Relaxed surfaces of TiTa2Nb2 (C2/m)

Miller indices refer to the conventional cell with roughly a = 13.7 Å, b = 4.6 Å, c = 2.9 Å, beta = 98.3°. A slab's termination, or an adsorbate's site, needn't be the most stable one. Unless it was free, the lattice is the bulk crystal's, which may come from another functional.

A (40-1) slab with Nb4Ti6 beyond the crystal's formula (12 Nb, 8 Ta and 10 Ti atoms), relaxed in r2SCAN:
30
Lattice="4.6422 0 0 -2.3211 8.2429 0 0 0 26.6994" pbc="T T F"
Ti 0 0.102 7.598
Nb 2.321 1.741 7.647
Ti 2.321 4.966 7.609
Ti 0 3.223 7.698
Nb 0 6.655 7.767
Nb 2.321 0.037 9.844
Ta 2.321 3.353 9.8
Nb 0 4.969 9.834
Ti 2.321 6.657 9.771
Ta 0 1.636 9.926
Ta 2.321 1.703 12.122
Nb 0 3.321 12.228
Ti 2.321 4.984 12.191
Nb 0 6.624 12.155
Ta 2.321 8.211 12.249
Ta 2.321 0.068 14.45
Nb 0 1.654 14.545
Ti 2.321 3.295 14.508
Nb 0 4.957 14.471
Ta 2.321 6.576 14.578
Ta 0 6.642 16.773
Ti 2.321 1.621 16.928
Nb 0 3.309 16.866
Ta 2.321 4.926 16.899
Nb -2.321 8.241 16.855
Nb 0 1.623 18.932
Ti 0 5.055 19.002
Ti 2.321 3.313 19.09
Nb 2.321 6.537 19.052
Ti 0 8.176 19.101

A (40-1) slab with Nb6Ti9 beyond the crystal's formula (20 Nb, 14 Ta and 16 Ti atoms), relaxed in r2SCAN:
50
Lattice="8.5635 0 0 2.5165 8.9369 0 0 0 24.368" pbc="T T F"
Ti 5.388 0.838 7.58
Nb 2.291 1.706 7.631
Ti 1.333 4.455 7.602
Ti 6.67 5.411 7.591
Nb 3.574 6.284 7.634
Ti 2.609 8.903 7.596
Ti 4.388 3.588 7.744
Ta 5.635 8.058 7.671
Nb 7.644 2.676 7.783
Nb 8.898 7.136 7.755
Ti 7.022 0.438 9.765
Ta 3.851 1.343 9.795
Nb 0.664 2.222 9.845
Nb 6.044 3.12 9.85
Ti 8.273 4.901 9.773
Ta 5.109 5.781 9.805
Nb 1.93 6.693 9.839
Ta 2.823 4.028 9.922
Nb 7.283 7.598 9.851
Ta 4.096 8.491 9.933
Ta 2.27 1.768 12.125
Ta 3.548 6.24 12.126
Nb 8.88 7.143 12.144
Ta 8.517 0.009 12.242
Ti 5.39 0.873 12.179
Nb 7.605 2.682 12.168
Nb 4.46 3.566 12.2
Ta 9.795 4.48 12.243
Ti 6.675 5.375 12.189
Nb 5.701 8.042 12.224
Ta 0.678 2.22 14.446
Ta 1.922 6.694 14.435
Nb 6.021 3.128 14.518
Nb 2.838 4.027 14.523
Nb 7.299 7.587 14.517
Nb 4.088 8.493 14.529
Ta 6.956 0.468 14.563
Ti 3.792 1.347 14.595
Ta 8.214 4.905 14.573
Ti 5.043 5.81 14.603
Ti 7.677 2.66 16.624
Nb 4.421 3.572 16.585
Nb 5.683 8.049 16.613
Nb 9.774 4.542 16.737
Ta 8.946 7.127 16.697
Nb 11.008 8.901 16.734
Ti 5.395 0.837 16.777
Ti 2.168 1.794 16.766
Ti 6.677 5.411 16.788
Ti 3.409 6.282 16.772

A (40-1) slab with Nb2Ti3 beyond the crystal's formula (12 Nb, 10 Ta and 8 Ti atoms), relaxed in r2SCAN:
30
Lattice="4.6422 0 0 -2.3211 8.2429 0 0 0 26.6994" pbc="T T F"
Ti 0 0.102 7.596
Nb 2.321 1.764 7.611
Ti 2.321 4.924 7.584
Ta 0 3.236 7.684
Nb 0 6.606 7.758
Ti 2.321 6.627 9.747
Nb 2.321 0.032 9.818
Ta 2.321 3.346 9.834
Ta 0 1.636 9.924
Nb 0 4.949 9.859
Ta 2.321 1.686 12.123
Nb 0 3.31 12.228
Ti 2.321 4.988 12.196
Nb 0 6.637 12.159
Ta 2.321 8.201 12.229
Ta 2.321 0.077 14.471
Nb 0 1.641 14.54
Ti 2.321 3.29 14.504
Nb 0 4.969 14.472
Ta 2.321 6.592 14.576
Nb 0 3.329 16.84
Ta 0 6.642 16.775
Nb 0 0.003 16.882
Ta 2.321 4.933 16.865
Ti 2.321 1.651 16.953
Nb 0 1.672 18.941
Ta 0 5.043 19.015
Ti 2.321 3.354 19.115
Nb 2.321 6.514 19.088
Ti 0 8.176 19.104

A (40-1) slab with Nb8Ti2 beyond the crystal's formula (16 Nb, 8 Ta and 6 Ti atoms), relaxed in r2SCAN:
30
Lattice="4.6422 0 0 -2.3211 8.2429 0 0 0 26.6994" pbc="T T F"
Ti 0 0.028 7.607
Nb 2.321 1.705 7.633
Nb 0 3.256 7.616
Nb 2.321 4.92 7.609
Nb 0 6.522 7.728
Nb 2.321 0.01 9.798
Ta 2.321 3.33 9.849
Ti 2.321 6.585 9.774
Ta 0 1.634 9.883
Nb 0 4.927 9.908
Ta 2.321 1.673 12.124
Nb 0 3.299 12.242
Ti 2.321 4.989 12.2
Nb 0 6.641 12.167
Ta 2.321 8.214 12.214
Ta 2.321 0.064 14.486
Nb 0 1.638 14.532
Ti 2.321 3.289 14.499
Nb 0 4.979 14.457
Ta 2.321 6.605 14.575
Nb 0 3.351 16.792
Ta 0 6.645 16.816
Nb 0 0.026 16.902
Ti 2.321 1.693 16.926
Ta 2.321 4.948 16.851
Nb 0 1.756 18.971
Ti 2.321 0.008 19.092
Nb 2.321 3.359 19.09
Nb 0 5.022 19.084
Nb 2.321 6.573 19.067

A (40-1) slab with Nb12Ti3 beyond the crystal's formula (26 Nb, 14 Ta and 10 Ti atoms), relaxed in r2SCAN:
50
Lattice="4.6422 0 0 0 16.4858 0 0 0 24.368" pbc="T T F"
Ti 0 0.017 7.601
Nb 2.321 1.716 7.626
Nb 0 3.27 7.617
Nb 2.321 4.94 7.607
Ti 2.321 8.289 7.603
Nb 0 9.947 7.618
Nb 0 13.183 7.601
Nb 0 6.526 7.731
Ta 2.321 11.514 7.668
Nb 2.321 14.732 7.713
Nb 2.321 0.018 9.784
Ta 2.321 3.331 9.838
Ti 2.321 6.599 9.792
Nb 0 8.258 9.81
Ta 0 11.569 9.832
Ti 0 14.839 9.792
Ta 0 1.632 9.867
Nb 0 4.932 9.911
Ta 2.321 9.863 9.896
Nb 2.321 13.178 9.931
Ta 2.321 1.691 12.132
Ta 0 9.924 12.148
Nb 2.321 14.889 12.146
Nb 0 3.287 12.213
Ti 2.321 4.96 12.184
Nb 0 6.633 12.155
Ta 2.321 8.229 12.236
Nb 2.321 11.517 12.222
Ti 0 13.203 12.184
Ta 0 16.481 12.22
Nb 2.321 13.228 14.437
Ta 2.321 0.057 14.472
Nb 0 4.988 14.457
Ta 2.321 6.589 14.53
Ta 0 8.288 14.501
Ta 0 14.837 14.536
Nb 0 1.662 14.558
Ti 2.321 3.321 14.576
Nb 2.321 9.901 14.584
Ti 0 11.567 14.576
Nb 0 3.393 16.637
Nb 2.321 8.204 16.742
Nb 2.321 11.673 16.655
Ta 2.321 14.892 16.7
Nb 0 16.458 16.75
Ti 2.321 1.631 16.765
Nb 2.321 4.979 16.761
Nb 0 6.65 16.751
Ti 0 9.903 16.767
Nb 0 13.223 16.767

A (40-1) slab (12 Nb, 12 Ta and 6 Ti atoms), relaxed in r2SCAN:
30
Lattice="4.6422 0 0 -2.3211 8.2429 0 0 0 26.6994" pbc="T T F"
Ti 0 0.041 7.59
Nb 2.321 1.74 7.602
Ta 0 3.272 7.638
Ta 2.321 4.935 7.619
Nb 0 6.524 7.712
Nb 2.321 0.02 9.791
Ta 2.321 3.336 9.84
Ti 2.321 6.613 9.783
Ta 0 1.624 9.889
Nb 0 4.936 9.905
Ta 2.321 1.679 12.12
Nb 0 3.298 12.235
Ti 2.321 4.986 12.197
Nb 0 6.64 12.158
Ta 2.321 8.216 12.226
Ta 2.321 0.062 14.473
Nb 0 1.638 14.542
Ti 2.321 3.292 14.502
Nb 0 4.98 14.464
Ta 2.321 6.6 14.579
Nb 0 3.342 16.795
Ta 0 6.654 16.81
Nb 0 0.015 16.908
Ti 2.321 1.665 16.916
Ta 2.321 4.943 16.859
Nb 0 1.754 18.987
Ta 2.321 3.343 19.081
Ta 0 5.007 19.061
Nb 2.321 6.538 19.097
Ti 0 8.237 19.11

A (40-1) slab with Nb6Ta4 beyond the crystal's formula (22 Nb, 20 Ta and 8 Ti atoms), relaxed in r2SCAN:
50
Lattice="8.5635 0 0 2.5165 8.9369 0 0 0 24.368" pbc="T T F"
Ta 5.401 0.887 7.615
Nb 2.286 1.818 7.585
Ta 4.427 3.568 7.643
Nb 1.283 4.456 7.572
Ta 6.655 5.363 7.605
Nb 3.523 6.187 7.594
Ti 2.554 8.926 7.604
Nb 7.59 2.72 7.699
Nb 8.825 7.121 7.691
Ta 5.67 8.058 7.655
Ti 6.994 0.443 9.801
Ta 3.842 1.329 9.815
Nb 0.656 2.225 9.831
Ti 8.266 4.908 9.799
Ta 5.087 5.801 9.815
Nb 1.91 6.701 9.831
Nb 6.027 3.133 9.9
Ta 2.817 4.031 9.89
Nb 7.276 7.59 9.891
Ta 4.082 8.495 9.885
Ta 2.264 1.774 12.129
Ta 3.515 6.244 12.142
Ta 8.55 0.004 12.226
Ti 5.41 0.894 12.194
Nb 7.636 2.668 12.152
Nb 4.429 3.58 12.216
Ta 9.801 4.474 12.239
Ti 6.655 5.354 12.174
Nb 8.895 7.146 12.153
Nb 5.687 8.039 12.215
Ta 0.684 2.217 14.478
Nb 6.038 3.115 14.468
Nb 2.846 4.024 14.537
Ta 1.936 6.69 14.483
Nb 7.306 7.595 14.477
Nb 4.108 8.484 14.537
Ta 6.978 0.447 14.553
Ti 3.799 1.34 14.569
Ta 8.223 4.919 14.553
Ti 5.071 5.805 14.567
Ta 7.638 2.681 16.725
Nb 4.475 3.529 16.669
Ta 8.912 7.127 16.713
Nb 5.757 8.064 16.677
Nb 8.542 0.061 16.775
Ta 5.41 0.885 16.763
Nb 2.218 1.792 16.796
Nb 9.778 4.431 16.783
Ta 6.664 5.361 16.753
Ti 3.464 6.259 16.764

A (40-1) slab with Ta4Ti beyond the crystal's formula (18 Nb, 22 Ta and 10 Ti atoms), relaxed in r2SCAN:
50
Lattice="4.6422 0 0 0 16.4858 0 0 0 24.368" pbc="T T F"
Ti 0 0.007 7.577
Ta 0 3.289 7.64
Ta 2.321 4.925 7.609
Ti 2.321 8.269 7.591
Nb 0 9.991 7.604
Ta 2.321 11.52 7.647
Ta 0 13.196 7.62
Ta 2.321 1.742 7.662
Nb 0 6.508 7.708
Nb 2.321 14.775 7.704
Nb 2.321 0.014 9.811
Ti 2.321 6.608 9.796
Nb 0 8.266 9.781
Ta 0 11.573 9.838
Ti 0 14.851 9.808
Ta 0 1.621 9.858
Ta 2.321 3.342 9.855
Nb 0 4.944 9.919
Ta 2.321 9.863 9.883
Nb 2.321 13.177 9.905
Ta 2.321 1.683 12.137
Ta 0 9.919 12.134
Nb 2.321 14.88 12.144
Ta 0 0.001 12.234
Nb 0 3.271 12.217
Ti 2.321 4.96 12.184
Nb 0 6.649 12.151
Ta 2.321 8.237 12.231
Nb 2.321 11.526 12.224
Ti 0 13.203 12.184
Nb 0 4.976 14.449
Ta 2.321 0.057 14.485
Ta 2.321 6.577 14.513
Ta 0 8.299 14.51
Nb 2.321 13.229 14.463
Ta 0 14.832 14.53
Nb 0 1.654 14.587
Ti 2.321 3.311 14.572
Nb 2.321 9.905 14.557
Ti 0 11.554 14.56
Nb 0 3.412 16.66
Ta 0 6.631 16.728
Ta 2.321 8.178 16.706
Nb 2.321 11.631 16.664
Ta 0 13.21 16.748
Ta 2.321 14.886 16.721
Ti 2.321 1.651 16.778
Ta 2.321 4.995 16.759
Ti 0 9.913 16.792
Nb 0 16.415 16.764

A (40-1) slab with Ta6Ti9 beyond the crystal's formula (14 Nb, 20 Ta and 16 Ti atoms), relaxed in r2SCAN:
50
Lattice="8.5635 0 0 2.5165 8.9369 0 0 0 24.368" pbc="T T F"
Ta 5.302 0.843 7.611
Ti 2.378 1.749 7.62
Ti 9.749 4.524 7.642
Ta 6.641 5.436 7.622
Ti 11.054 8.905 7.64
Ti 7.428 2.725 7.699
Ta 4.576 3.546 7.714
Ti 3.578 6.212 7.659
Nb 8.788 7.175 7.706
Ta 5.694 8.027 7.67
Nb 0.649 2.231 9.699
Ti 6.967 0.472 9.806
Ta 2.825 4.023 9.814
Ti 8.216 4.899 9.838
Nb 1.896 6.697 9.783
Ta 4.074 8.5 9.835
Ta 3.835 1.327 9.87
Ta 5.099 5.799 9.866
Nb 7.276 7.597 9.948
Nb 6.018 3.126 9.982
Nb 7.677 2.666 12.135
Ti 5.4 0.874 12.182
Ta 2.223 1.783 12.151
Nb 4.388 3.583 12.233
Ta 1.278 4.466 12.217
Ti 6.665 5.374 12.187
Ta 3.494 6.25 12.164
Nb 8.945 7.128 12.177
Nb 5.636 8.057 12.191
Ta 2.524 8.936 12.204
Nb 6.047 3.122 14.386
Nb 7.306 7.588 14.42
Ta 6.966 0.449 14.502
Ti 3.849 1.349 14.53
Ta 8.229 4.921 14.498
Ta 1.944 6.685 14.533
Ta 0.676 2.225 14.554
Ti 5.098 5.777 14.562
Nb 4.122 8.488 14.585
Nb 2.852 4.017 14.669
Ti 8.487 0.036 16.709
Ta 5.424 0.812 16.747
Ti 2.316 1.724 16.726
Ta 7.489 2.702 16.654
Ti 4.637 3.524 16.669
Ti 9.687 4.499 16.748
Ti 3.528 6.28 16.728
Ta 8.888 7.158 16.698
Nb 5.794 8.01 16.662
Ta 6.763 5.405 16.757

A (40-1) slab with Nb6Ta4 beyond the crystal's formula (14 Nb, 12 Ta and 4 Ti atoms), relaxed in r2SCAN:
30
Lattice="4.6422 0 0 -2.3211 8.2429 0 0 0 26.6994" pbc="T T F"
Nb 0 0.047 7.583
Nb 2.321 1.684 7.583
Ta 0 3.295 7.644
Ta 2.321 4.96 7.605
Nb 0 6.599 7.681
Nb 2.321 0.017 9.85
Ta 2.321 3.332 9.804
Ti 2.321 6.628 9.796
Ta 0 1.626 9.885
Nb 0 4.958 9.887
Ta 2.321 1.699 12.124
Nb 0 3.306 12.231
Ti 2.321 4.966 12.184
Nb 0 6.633 12.157
Ta 2.321 8.218 12.236
Ta 2.321 0.061 14.464
Nb 0 1.645 14.542
Ti 2.321 3.312 14.516
Nb 0 4.973 14.468
Ta 2.321 6.579 14.575
Nb 0 0.018 16.85
Nb 0 3.32 16.812
Ta 0 6.653 16.814
Ti 2.321 1.65 16.903
Ta 2.321 4.946 16.896
Nb 0 1.679 19.019
Ta 2.321 3.318 19.094
Ta 0 4.983 19.056
Nb 2.321 6.594 19.117
Nb 0 8.231 19.117

A (40-1) slab with Ta4Ti6 beyond the crystal's formula (8 Nb, 12 Ta and 10 Ti atoms), relaxed in r2SCAN:
30
Lattice="4.6422 0 0 -2.3211 8.2429 0 0 0 26.6994" pbc="T T F"
Ti 2.321 1.816 7.626
Ta 2.321 4.818 7.619
Ti 0 0.025 7.681
Ta 0 3.347 7.676
Ti 0 6.435 7.721
Nb 2.321 0 9.731
Ti 2.321 6.56 9.76
Ta 0 1.637 9.86
Ta 2.321 3.329 9.894
Nb 0 4.932 9.963
Ta 2.321 1.648 12.13
Nb 0 3.277 12.218
Ti 2.321 4.999 12.206
Nb 0 6.65 12.162
Ta 2.321 8.207 12.2
Ta 2.321 0.071 14.499
Nb 0 1.628 14.537
Ti 2.321 3.279 14.494
Nb 0 5.001 14.482
Ta 2.321 6.63 14.569
Nb 0 3.346 16.736
Ta 2.321 4.949 16.805
Ta 0 6.641 16.839
Ti 2.321 1.718 16.94
Nb 0 0.035 16.968
Ti 2.321 0.011 19.018
Ti 0 1.843 18.978
Ta 0 4.931 19.023
Ta 2.321 3.461 19.08
Ti 2.321 6.462 19.073
